Relaxed structures: amorphous SiO2/HfO2 with an oxide layer of 75% Ti and 25% U

Each slab has the added oxide between SiO2 below and HfO2 above. Learned potentials melted, quenched and relaxed it. DFT then relaxed only its middle, for up to 12 steps.

A slab (Hf24O114Si24Ti6U2), relaxed in r2SCAN:
170
Lattice="10.5 0 0 0 10.5 0 0 0 29" pbc="T T F"
O 0.666 5.363 5.085
O 9.705 2.914 5.167
O 4.953 0.424 5.525
O 2.442 7.147 5.454
O 10.183 0.298 5.593
O 7.594 1.298 5.605
O 0.193 8.203 5.691
O 2.316 9.972 5.691
Si 9.18 1.547 5.943
Si 10.303 4.247 5.9
O 4.221 5.457 5.933
Si 0.956 6.766 5.908
O 5.508 2.968 6.06
Si 6.073 1.426 6.207
O 6.653 5.391 6.198
O 4.506 8.368 6.153
Si 0.749 9.684 6.157
Si 3.874 9.891 6.228
O 9.153 5.271 6.359
Si 3.725 6.947 6.39
Si 5.353 4.503 6.577
O 0.578 3.699 7.221
Si 7.882 5.614 7.203
O 9.308 1.839 7.542
O 0.909 6.389 7.507
O 6.154 0.969 7.773
O 0.769 9.697 7.79
O 3.804 10.355 7.792
O 7.91 7.113 7.854
O 3.369 6.848 7.987
O 5.13 4.514 8.198
Si 10.492 2.656 8.317
O 7.689 4.542 8.425
Si 4.909 0.551 8.742
O 1.204 1.643 8.695
Si 2.011 6.292 8.693
Si 0.985 0.086 9.098
Si 6.32 4.685 9.293
Si 7.748 7.094 9.514
O 4.403 1.814 9.649
O 2.116 4.984 9.609
O 9.842 3.185 9.682
O 1.363 7.45 9.659
O 6.402 6.212 9.846
O 5.454 10.016 9.865
O 7.602 8.592 10.024
O 2.176 9.984 10.002
O 10.131 10.473 9.975
O 9.002 6.411 10.349
O 6.266 3.538 10.407
Si 2.049 8.499 10.661
O 7.742 0.562 10.823
Si 6.754 9.748 10.762
Si 4.913 2.762 10.876
O 3.488 7.803 10.967
Si 10.277 3.107 11.222
O 3.867 3.944 11.17
Si 2.381 4.512 11.157
Si 9.276 0.294 11.283
O 1.365 3.255 11.362
Si 9.029 5.816 11.866
O 9.995 1.655 11.976
O 9.449 4.244 11.971
O 1.278 8.617 12.082
O 5.177 2.063 12.316
O 6.467 9.327 12.313
O 2.16 5.578 12.355
O 9.25 9.646 12.395
O 7.567 5.959 12.468
Ti 3.328 7.37 12.723
O 10.117 6.47 12.893
O 4.739 6.459 13.275
O 3.868 9.024 13.278
O 2.678 0.887 13.708
Hf 10.466 8.398 13.666
O 7.333 1.224 13.776
O 5.948 4.269 14.033
Hf 6.515 6.415 14.024
Hf 0.866 1.636 14.082
O 1.276 3.506 14.083
O 8.321 8.011 14.107
U 7.401 9.781 14.145
O 1.962 7.367 14.154
Hf 0.916 5.413 14.305
Si 3.616 10.206 14.292
U 5.614 2.421 14.364
O 5.117 0.357 14.634
O 10.217 10.179 14.668
O 9.493 2.186 14.893
O 6.089 8.257 15.049
O 10.484 7.277 15.502
O 9.747 4.747 15.614
O 2.883 9.555 15.608
O 1.163 1.189 16.02
O 4.472 2.525 15.961
Si 9.018 3.315 15.958
O 7.369 3.386 16.034
O 1.927 5.651 16.026
O 6.996 6.074 15.997
Ti 2.473 7.353 16.006
O 7.991 10.38 16.062
Ti 9.65 0.642 16.337
O 4.199 6.978 16.4
Ti 5.814 7.591 16.854
Ti 1.83 10.284 17.054
Hf 9.822 6.355 17.184
O 9.418 2.436 17.301
Ti 6.899 4.823 17.333
O 1.902 8.315 17.538
O 10.447 10.122 17.61
O 5.518 9.119 17.653
O 2.188 3.344 17.797
O 8.754 7.832 17.837
O 5.272 4.064 17.927
Hf 3.98 2.413 18.017
O 8.592 4.804 17.977
O 2.919 0.601 18.115
O 6.141 6.342 18.392
O 0.735 6.065 18.633
O 5.354 1.239 18.858
O 8.571 0.786 19.09
Hf 8.956 9.341 19.155
Hf 8.744 2.721 19.338
Hf 1.77 4.378 19.302
Hf 5.281 9.914 19.428
O 3.252 6.003 19.464
Hf 1.959 7.652 19.451
Hf 5.101 5.138 19.659
O 0.04 3.474 19.899
O 3.684 3.545 19.896
O 7.04 3.699 19.895
O 0.204 8.671 19.92
O 3.568 8.831 19.907
O 7.06 9.087 19.928
O 1.818 2.06 21.576
O 5.321 2.058 21.571
O 8.82 2.062 21.57
O 1.827 7.311 21.557
O 5.321 7.309 21.568
O 8.82 7.311 21.561
O 1.826 4.586 21.76
O 5.324 4.585 21.761
O 8.824 4.589 21.759
O 1.825 9.841 21.754
O 5.326 9.837 21.767
O 8.822 9.839 21.762
Hf 7.074 3.472 22.05
Hf 0.074 8.726 22.04
Hf 3.573 8.723 22.046
Hf 0.073 3.474 22.055
Hf 3.575 3.47 22.054
Hf 7.074 8.723 22.052
Hf 1.827 6.063 23.144
Hf 8.825 6.061 23.146
Hf 1.823 0.805 23.155
Hf 5.325 0.809 23.156
Hf 8.824 0.81 23.154
Hf 5.325 6.056 23.151
O 0.067 2.106 23.532
O 3.573 2.102 23.53
O 7.072 2.103 23.525
O 0.075 7.357 23.511
O 3.568 7.354 23.521
O 7.077 7.352 23.524
O 0.076 4.917 23.574
O 3.576 4.912 23.576
O 7.075 4.91 23.574
O 0.076 10.162 23.572
O 3.57 10.16 23.575
O 7.077 10.16 23.582

A slab (Hf24O114Si24Ti6U2), relaxed in r2SCAN:
170
Lattice="10.5 0 0 0 10.5 0 0 0 30" pbc="T T F"
O 9.567 7.525 5.395
O 6.724 8.22 5.373
O 1.742 6.793 5.851
O 4.538 7.1 5.894
Si 8.147 7.855 6.163
Si 5.357 8.448 6.312
Si 0.199 6.823 6.373
O 7.968 3.675 6.543
O 10.166 5.298 6.623
Si 3.17 6.574 6.623
O 4.016 9.436 6.654
O 6.979 1.038 6.836
O 5.403 3.307 6.824
O 3.407 5.007 6.874
O 8.493 9.266 6.945
O 7.877 6.436 7.008
Si 6.842 2.643 7.171
Si 8.683 5.002 7.229
O 6.141 8.973 7.669
Si 7.304 10.127 7.656
Si 4.506 4.257 7.79
O 0.11 7.643 7.775
O 3.148 7.397 8.027
Si 3.329 9.028 8.102
O 1.824 9.548 8.352
O 5.345 5.358 8.704
O 6.963 2.756 8.781
O 3.683 3.305 8.801
O 8.854 4.557 8.802
Si 0.592 8.653 8.939
O 7.638 0.006 9.183
O 9.391 1.949 9.429
O 4.172 9.455 9.418
O 10.077 9.801 9.422
Si 8.339 3.19 9.536
Si 9.03 0.409 9.901
O 1.836 4.508 10.114
O 0.981 7.609 10.134
Si 3.251 3.719 10.311
Si 5.28 5.843 10.262
O 4.768 7.319 10.59
O 4.324 4.751 10.931
O 6.75 5.784 10.868
Si 4.378 8.845 10.914
O 8.104 3.55 11.084
U 0.746 5.879 11.276
O 9.213 5.948 11.3
O 3.21 2.521 11.386
O 8.889 0.323 11.479
Si 7.88 5.039 11.715
O 5.485 9.727 11.696
O 3.059 8.854 11.908
O 2.429 6.347 12.294
O 0.472 4.259 12.355
O 0.626 7.896 12.807
Si 2.311 7.848 12.934
Si 3.54 2.445 12.998
Si 8.739 0.467 13.072
Si 5.616 10.484 13.143
O 4.616 1.255 13.224
O 7.644 4.937 13.276
O 7.144 0.451 13.375
O 9.502 1.812 13.527
O 4.132 3.862 13.524
O 2.106 2.128 13.697
Ti 0.439 2.918 13.688
O 8.578 7.338 13.818
O 9.52 9.749 13.771
O 5.215 6.456 13.947
Si 9.921 8.215 13.969
O 5.208 9.387 14.285
Si 4.613 5.055 14.522
O 2.836 7.902 14.458
Ti 7.511 6.104 14.752
O 0.284 3.947 15.053
O 0.294 7.866 15.27
Ti 4.813 8.003 15.346
O 5.883 4.511 15.376
O 3.409 5.446 15.559
O 8.18 3.609 15.733
O 6.418 7.165 15.918
O 8.696 6.091 16.177
Ti 1.776 7.239 16.198
O 6.186 1.408 16.625
O 0.535 0.101 16.659
O 3.721 0.321 16.702
O 3.152 2.865 16.793
Hf 9.852 4.319 16.814
O 1.283 5.66 16.84
O 3.5 7.826 16.922
O 5.627 9.132 16.941
O 8.744 8.862 16.965
U 6.724 3.445 17.057
Si 5.268 0.232 17.18
Ti 3.089 4.551 17.244
Hf 2.072 1.217 17.399
Si 10.18 9.429 17.376
O 0.623 2.837 17.49
Hf 7.595 7.322 17.681
O 0.812 8.2 17.662
O 8.467 3.012 18.017
O 4.704 4.808 18.026
O 7.183 5.288 17.989
Hf 4.34 8.561 18.705
O 5.228 0.036 18.825
O 10.006 4.845 18.892
O 2.628 9.847 19.022
O 10.086 9.833 18.985
O 2.332 4.606 19.055
O 5.841 7.229 19.064
O 6.218 3.157 19.208
O 7.719 0.9 19.357
O 2.093 1.746 19.365
O 8.667 7.209 19.406
Hf 0.804 3.292 19.454
Hf 5.837 5.184 19.711
O 2.967 7.37 19.659
Hf 1.169 8.553 19.656
Ti 7.969 2.746 19.958
O 9.848 2.179 20.293
Hf 9.473 5.855 20.542
Hf 9.253 0.255 20.653
Hf 6.111 0.543 20.707
Hf 2.467 5.728 20.706
Hf 2.973 0.542 20.778
O 7.748 4.639 20.789
O 0.693 6.974 20.773
O 4.461 1.713 20.964
O 4.298 4.917 20.977
O 4.37 9.574 21.061
O 0.81 4.434 21.181
O 7.681 9.644 21.213
O 0.807 9.884 21.156
O 7.564 1.907 21.488
O 2.501 0.367 22.811
O 6.012 0.369 22.808
O 9.506 0.374 22.808
O 2.509 5.617 22.803
O 6.004 5.619 22.805
O 9.505 5.622 22.802
O 2.507 3.088 22.999
O 6.005 3.09 22.995
O 9.506 3.095 23.003
O 2.504 8.34 23
O 6.005 8.341 23.004
O 9.505 8.345 22.999
Hf 0.757 4.206 23.286
Hf 4.256 4.206 23.286
Hf 7.755 4.208 23.285
Hf 0.755 9.46 23.292
Hf 4.255 9.454 23.291
Hf 7.755 9.46 23.293
Hf 2.505 1.621 24.393
Hf 6.006 1.622 24.39
Hf 9.505 1.622 24.394
Hf 2.504 6.867 24.389
Hf 6.004 6.869 24.392
Hf 9.504 6.872 24.387
O 0.753 0.326 24.769
O 4.257 0.325 24.76
O 7.759 0.327 24.768
O 0.756 2.769 24.817
O 4.256 2.767 24.816
O 7.753 2.77 24.814
O 0.757 5.576 24.757
O 4.255 5.573 24.761
O 7.754 5.576 24.76
O 0.753 8.017 24.816
O 4.252 8.016 24.819
O 7.755 8.018 24.817

A slab (Hf24O114Si24Ti6U2), relaxed in r2SCAN:
170
Lattice="10.5 0 0 0 10.5 0 0 0 30" pbc="T T F"
O 8.241 4.316 5.481
O 5.349 4.508 5.613
O 0.232 5.026 5.6
O 10.277 2.437 6.002
O 2.716 5.594 6.014
O 0.695 7.567 6.07
Si 9.689 3.949 6.186
O 0.072 10.287 6.249
Si 6.854 4.629 6.295
O 8.18 1.117 6.442
Si 1.188 6.043 6.417
O 2.595 9.152 6.429
Si 3.985 4.705 6.539
O 5.634 1.477 6.662
Si 0.996 9.025 6.737
Si 9.772 1.103 6.8
O 3.477 3.138 6.777
O 6.851 6.189 6.805
O 5.046 8.304 7.242
Si 7.044 1.832 7.357
O 6.988 3.467 7.447
Si 4.295 1.884 7.474
Si 3.743 9.258 7.578
Si 5.669 6.847 7.744
O 3.729 0.395 7.792
O 9.613 4.097 7.813
O 4.532 5.652 7.789
O 0.929 5.877 8.028
O 0.747 9.041 8.348
O 9.845 1.242 8.452
O 7.288 1.22 8.853
O 4.702 2.615 8.859
Si 10.188 5.199 8.852
O 3.22 8.6 8.971
O 8.946 6.193 9.136
O 6.398 7.083 9.169
Si 8.699 1.37 9.628
Si 1.723 8.604 9.657
Si 7.725 6.66 10.027
O 1.426 7.122 10.239
O 0.221 4.813 10.328
Si 4.441 2.838 10.399
O 8.572 2.772 10.5
O 8.872 0.109 10.617
O 5.012 4.317 10.769
O 8.162 8.018 10.752
O 2.892 2.796 10.907
O 7.702 5.373 11.039
O 1.667 9.507 11.04
O 6.365 9.916 11.134
O 5.363 1.807 11.206
Si 0.958 5.968 11.262
Si 7.9 9.497 11.294
Si 8.166 3.91 11.591
O 3.948 10.265 11.843
Si 5.399 0.398 11.985
O 2.159 5.157 11.973
Si 2.516 3.597 12.294
O 10.449 6.625 12.338
Si 5.299 4.454 12.358
Si 2.653 9.494 12.383
O 6.792 3.718 12.55
O 9.254 3.878 12.815
O 5.356 5.988 12.807
O 3.038 7.943 12.75
O 8.188 9.44 12.864
O 1.363 2.859 13.118
O 3.988 3.731 13.083
O 5.887 0.671 13.491
O 10.077 0.632 13.644
Ti 4.239 7.05 13.794
O 2.29 10.197 13.814
Ti 10.228 2.421 13.949
Si 10.29 6.856 13.947
Si 9.23 9.815 14.002
O 10.139 8.479 14.257
O 5.49 8.162 14.409
Hf 7.923 4.378 14.545
O 8.954 6.127 14.515
O 8.177 2.414 14.615
O 1.082 6.295 14.689
O 6.006 4.043 14.864
Hf 6.219 1.804 15.097
O 3.654 5.95 15.149
O 8.348 9.967 15.383
O 4.37 2.397 15.593
O 0.125 2.846 15.609
Ti 4.311 4.21 15.79
O 2.789 8.384 15.929
Hf 6.518 8.82 15.916
U 2.649 10.254 15.964
O 5.471 0.06 16.23
O 0.64 10.11 16.272
O 2.295 1.467 16.467
O 8.027 4.507 16.543
Hf 1.928 6.384 16.511
O 8.131 7.778 16.644
O 2.542 4.229 16.739
Ti 9.694 9.057 16.701
O 0.209 7.556 16.9
O 6.729 2.02 17.108
O 0.318 5.101 17.191
O 5.069 4.814 17.267
Hf 9.035 6.134 17.379
O 5.541 7.972 17.351
U 1.012 3.216 17.64
Ti 5.414 0.964 18.046
Hf 6.635 3.885 18.005
O 9.149 9.826 18.227
O 2.751 6.765 18.394
O 3.817 10.193 18.377
O 9.795 2.92 18.544
O 4.654 2.563 18.663
O 7.685 5.406 18.841
O 1.92 1.966 19.042
O 9.715 6.769 19.114
O 6.333 10.339 19.096
Hf 5.495 8.528 19.185
O 1.817 4.429 19.63
O 6.988 2.896 19.708
O 1.088 9.666 19.846
Hf 3.339 3.005 20.122
O 6.841 7.523 20.072
Hf 9.686 9.895 20.078
Hf 2.665 6.122 20.196
Hf 2.912 10.089 20.207
Hf 8.747 3.029 20.342
Ti 8.413 6.538 20.334
O 3.906 8.31 20.571
O 4.123 4.859 20.683
O 9.507 1.244 20.812
O 3.905 1.21 20.852
O 9.302 4.843 20.881
O 9.293 8.207 20.931
O 2.87 3.008 22.448
O 8.12 3.001 22.448
O 2.869 6.503 22.447
O 8.118 6.505 22.447
O 2.868 10.001 22.446
O 8.118 10.004 22.448
O 0.149 3.002 22.644
O 5.398 3.003 22.645
O 0.147 6.498 22.644
O 5.398 6.504 22.643
O 0.145 10.001 22.644
O 5.399 10.004 22.644
Hf 4.286 1.252 22.928
Hf 9.534 1.253 22.93
Hf 4.284 4.753 22.931
Hf 9.534 4.75 22.931
Hf 9.533 8.25 22.93
Hf 4.284 8.254 22.93
Hf 1.622 3.002 24.034
Hf 6.871 3.002 24.034
Hf 1.621 6.5 24.034
Hf 6.87 6.503 24.033
Hf 1.62 10 24.031
Hf 6.872 10.003 24.035
O 2.918 1.254 24.399
O 8.169 1.256 24.405
O 2.918 4.755 24.406
O 8.165 4.753 24.402
O 2.919 8.252 24.404
O 8.169 8.253 24.406
O 0.477 1.252 24.457
O 5.726 1.252 24.459
O 0.475 4.75 24.46
O 5.724 4.754 24.458
O 0.477 8.251 24.454
O 5.727 8.255 24.457

A slab (Hf24O114Si24Ti6U2), relaxed in r2SCAN:
170
Lattice="10.5 0 0 0 10.5 0 0 0 29" pbc="T T F"
O 3.003 5.303 5.029
O 2.218 7.992 5.063
O 0.328 6.162 5.263
O 0.389 10.054 5.3
O 3.007 0.001 5.592
O 3.948 2.685 5.583
Si 1.937 6.441 5.568
O 8.006 0.011 5.721
O 5.602 4.932 5.81
O 9.13 8.247 5.789
Si 1.809 9.397 5.825
Si 4.059 4.326 5.875
O 8.254 5.712 6.027
Si 9.542 6.713 6.141
Si 9.46 9.825 6.084
Si 3.913 1.186 6.302
O 5.473 0.71 6.458
Si 6.841 5.403 6.807
Si 6.946 0.243 6.964
O 2.064 6.485 7.193
O 3.537 4.511 7.356
O 1.465 8.93 7.388
O 6.519 6.773 7.63
O 9.767 10.467 7.574
O 3.166 1.264 7.748
O 10.076 6.903 7.667
O 6.835 9.361 7.834
O 7.665 1.368 7.915
O 7.048 4.171 7.862
Si 1.074 7.456 8.028
Si 9.141 1.09 8.59
Si 6.793 7.977 8.689
O 10.055 2.446 8.825
Si 3.39 4.099 8.864
O 4.757 3.244 9.025
O 1.956 3.444 9.227
Si 6.286 3.696 9.22
Si 3.058 0.585 9.274
O 3.702 9.581 9.314
O 1.612 7.594 9.53
O 8.145 7.596 9.485
O 3.548 5.444 9.704
O 1.532 0.418 9.883
Si 0.484 3.248 9.9
O 5.769 8.171 9.879
O 8.867 0.322 9.972
O 6.918 2.551 10.217
O 10.303 4.644 10.403
O 6.426 4.84 10.437
O 3.835 1.378 10.511
Si 4.459 8.787 10.523
Si 8.653 7.644 11.012
O 10.215 7.902 11.009
Si 1.242 7.563 11.113
Si 3.336 5.957 11.19
O 3.849 7.476 11.23
O 0.646 2.397 11.265
Si 1.058 0.835 11.419
Si 6.958 3.652 11.459
Si 8.746 10.466 11.535
O 1.761 6.082 11.586
O 8.083 8.981 11.745
Si 9.534 4.887 11.839
O 8.581 6.222 11.786
O 4.638 9.807 11.77
Si 3.879 0.733 12.04
O 8.471 3.687 11.967
O 10.293 0.056 12.052
O 4.09 4.983 12.213
O 7.816 1.008 12.317
O 1.778 8.531 12.294
O 2.303 0.698 12.443
O 6.132 3.429 12.837
O 10.347 4.725 13.224
O 4.626 1.365 13.328
Hf 6.707 1.593 13.765
O 6.326 6.119 14.004
Ti 2.284 8.099 14.017
U 4.716 5.005 14.162
O 3.334 6.613 14.228
O 6.581 10.239 14.429
O 3.416 9.411 14.494
O 3.275 3.685 14.61
O 8.156 2.611 14.935
Hf 9.607 4.239 14.999
O 9.092 6.19 15.142
O 0.809 8.003 15.1
Ti 5.161 9.455 15.139
O 1.78 1.422 15.481
O 5.543 2.521 15.616
U 3.463 1.931 15.817
Hf 7.067 6.605 15.904
O 5.632 7.982 15.975
O 5.332 5.203 16.146
O 0.57 4.183 16.281
Ti 9.979 7.469 16.251
O 8.362 8.177 16.415
O 4.809 0.195 16.466
O 8.084 4.51 16.485
Ti 7.131 2.738 16.614
O 7.606 1.192 17.323
O 3.296 3.401 17.396
O 0.172 8.468 17.759
O 2.881 0.872 17.929
O 10.014 6.02 17.899
Hf 1.367 4.732 18.041
O 3.021 5.94 18.005
O 6.732 6.382 18.011
O 3.058 8.8 18.042
O 10.137 0.605 18.199
O 6.56 3.652 18.205
Hf 4.824 4.849 18.272
O 6.61 9.489 18.416
Hf 4.655 10.044 18.431
Hf 8.229 4.851 18.495
Hf 1.382 9.945 18.456
Ti 8.301 10.386 18.518
O 9.311 3.317 18.974
O 1.281 3.161 19.252
Hf 3.097 7.362 19.537
Hf 10.197 7.407 19.534
O 8.582 8.677 19.531
Ti 10.194 1.891 19.64
Hf 3.115 2.199 19.561
Hf 6.666 7.721 19.592
O 4.343 3.651 19.721
O 4.799 8.554 19.823
O 4.595 0.793 19.937
O 1.295 5.996 19.89
O 4.91 6.144 19.889
O 8.471 0.876 19.997
O 8.368 6.15 20.03
O 1.367 8.596 19.957
O 1.347 0.794 20.055
O 3.092 1.996 21.673
O 6.589 1.997 21.67
O 10.09 1.999 21.67
O 3.092 7.244 21.657
O 6.596 7.248 21.656
O 10.099 7.245 21.654
O 6.594 4.718 21.849
O 3.095 4.715 21.856
O 10.094 4.717 21.854
O 3.094 9.969 21.861
O 6.592 9.971 21.864
O 10.095 9.971 21.858
Hf 1.345 5.832 22.137
Hf 4.844 5.834 22.135
Hf 8.344 5.835 22.135
Hf 1.344 0.585 22.152
Hf 4.843 0.586 22.157
Hf 8.344 0.586 22.154
Hf 6.593 3.253 23.25
Hf 3.093 8.493 23.244
Hf 6.594 8.495 23.246
Hf 10.096 8.494 23.242
Hf 3.094 3.25 23.255
Hf 10.092 3.251 23.252
O 1.339 1.952 23.627
O 4.845 1.955 23.63
O 8.341 1.957 23.626
O 1.344 7.196 23.612
O 4.847 7.201 23.608
O 8.347 7.202 23.608
O 1.344 4.394 23.67
O 4.845 4.399 23.671
O 8.341 4.4 23.669
O 1.344 9.638 23.674
O 4.84 9.642 23.679
O 8.347 9.643 23.674

A slab (Hf24O114Si24Ti6U2), relaxed in r2SCAN:
170
Lattice="10.5 0 0 0 10.5 0 0 0 29" pbc="T T F"
O 7.656 1.917 5.232
O 2.867 2.865 5.197
O 5.545 3.432 5.163
O 0.218 3.483 5.159
O 0.972 0.906 5.295
O 0.403 8.743 5.352
O 8.999 10.304 5.352
O 10.279 6.094 5.469
O 8.203 4.44 5.568
Si 1.363 2.436 5.686
Si 7.058 3.302 5.78
Si 9.795 4.607 5.919
O 2.228 7.192 5.882
Si 0.024 10.211 5.873
Si 4.264 2.882 6.043
Si 7.805 0.562 6.097
Si 0.621 7.326 6.092
O 6.435 10.212 6.093
O 4.045 9.175 6.342
O 4.459 1.349 6.572
Si 3.308 7.849 6.891
Si 5.028 10.358 6.875
O 4.31 6.599 7.18
O 1.403 2.57 7.307
O 4.238 3.925 7.3
O 6.815 3.069 7.351
O 10.083 4.404 7.531
O 0.079 10.281 7.511
O 8.265 0.832 7.642
O 2.075 5.135 7.712
O 0.199 7.421 7.677
Si 3.682 5.298 7.934
Si 1.043 3.939 8.107
O 2.537 8.238 8.279
O 5.268 10.115 8.454
Si 9.358 0.05 8.563
Si 6.105 3.521 8.653
O 8.656 9.121 8.821
Si 1.111 7.848 8.992
O 6.375 4.995 9.06
O 3.849 5.29 9.508
O 5.841 2.426 9.715
O 1.003 3.689 9.67
O 7.008 7.277 9.743
O 9.746 1.048 9.759
O 3.328 2.395 9.892
O 0.611 9.107 9.907
O 1.208 6.634 10.1
Si 7.891 8.574 10.133
Si 5.314 9.754 10.067
Si 6.726 5.865 10.44
O 6.881 9.771 10.513
Si 2.054 3.002 10.688
O 4.606 8.443 10.653
Si 4.638 1.997 10.795
O 4.635 0.426 10.916
O 8.05 5.251 11.043
Si 3.779 5.308 11.12
O 9.049 8.215 11.182
Si 10.209 1.39 11.299
O 1.272 1.834 11.423
O 5.367 5.662 11.418
Si 10.453 8.992 11.448
O 2.754 4.163 11.577
Si 1.379 6.617 11.765
O 9.312 2.585 11.852
O 3.085 6.563 11.899
O 10.175 10.457 12.051
O 4.771 2.745 12.161
O 1.023 8.114 12.264
Ti 8.547 4.171 12.447
Ti 4.885 7.709 12.392
O 0.629 5.469 12.546
O 6.639 7.633 12.507
O 7.014 3.591 12.93
O 9.308 8.373 13.743
Ti 5.572 3.025 13.917
O 8.908 5.251 13.902
O 4.377 8.317 13.931
O 0.625 2.858 14.245
O 5.402 1.25 14.365
U 7.907 7.483 14.408
O 4.556 4.434 14.473
Hf 0.277 4.709 14.586
O 1.945 5.573 15.15
O 6.772 9.341 15.081
O 6.332 6.761 15.151
O 6.882 2.77 15.444
Ti 3.59 5.373 15.747
Ti 5.205 8.482 15.757
U 6.64 0.908 16.002
Hf 0.31 1.94 16.013
O 9.153 0.86 16.198
O 8.858 7.579 16.217
O 10.013 3.894 16.324
O 4.684 10.167 16.252
O 3.761 7.156 16.422
O 2.042 1.09 16.521
O 3.457 4.178 17.067
O 5.76 8.034 17.571
O 7.196 10.183 17.589
O 5.415 1.769 17.66
Hf 3.571 0.724 17.771
O 7.777 5.68 17.966
O 0.019 2.186 18.108
O 7.922 2.347 18.056
O 10.307 5.865 18.068
Hf 8.976 7.407 18.149
O 10.04 9.279 18.175
Hf 9.029 4.075 18.276
Ti 4.037 7.556 18.303
Hf 9.008 0.594 18.367
O 4.634 5.65 18.537
O 4.026 9.379 18.581
Si 3.764 4.11 18.721
O 3.149 2.491 18.768
O 2.152 7.558 19.043
O 2.091 0.381 19.239
Hf 6.112 9.383 19.42
Hf 6.419 2.203 19.531
O 2.395 4.534 19.544
Hf 6.433 5.848 19.518
O 7.508 7.728 19.526
Hf 1.307 2.276 19.622
Hf 1.01 5.93 19.615
Hf 0.978 9.269 19.582
O 7.577 0.464 19.834
O 7.493 4.068 19.807
O 4.949 3.785 19.903
O 5.051 0.624 20.04
O 10.322 4.037 19.958
O 5.028 7.573 20.047
O 10.289 0.581 20.071
O 10.242 7.548 20.072
O 0.917 2.303 21.673
O 6.166 2.302 21.671
O 0.919 5.804 21.674
O 6.169 5.804 21.673
O 0.918 9.303 21.672
O 6.168 9.303 21.674
O 3.639 2.301 21.867
O 8.89 2.301 21.867
O 3.639 5.799 21.868
O 8.89 5.8 21.869
O 3.64 9.299 21.869
O 8.889 9.3 21.868
Hf 4.753 0.55 22.156
Hf 10.003 0.55 22.155
Hf 4.753 4.05 22.156
Hf 10.005 4.05 22.157
Hf 4.754 7.55 22.158
Hf 10.004 7.551 22.157
Hf 2.168 2.299 23.256
Hf 7.417 2.299 23.257
Hf 2.168 5.798 23.259
Hf 7.418 5.798 23.258
Hf 2.168 9.297 23.258
Hf 7.418 9.298 23.257
O 0.872 0.552 23.63
O 6.121 0.554 23.629
O 0.871 4.052 23.631
O 6.122 4.053 23.628
O 0.871 7.554 23.633
O 6.121 7.553 23.632
O 3.313 0.548 23.679
O 8.563 0.548 23.679
O 3.314 4.049 23.682
O 8.564 4.048 23.681
O 3.312 7.546 23.681
O 8.562 7.548 23.68
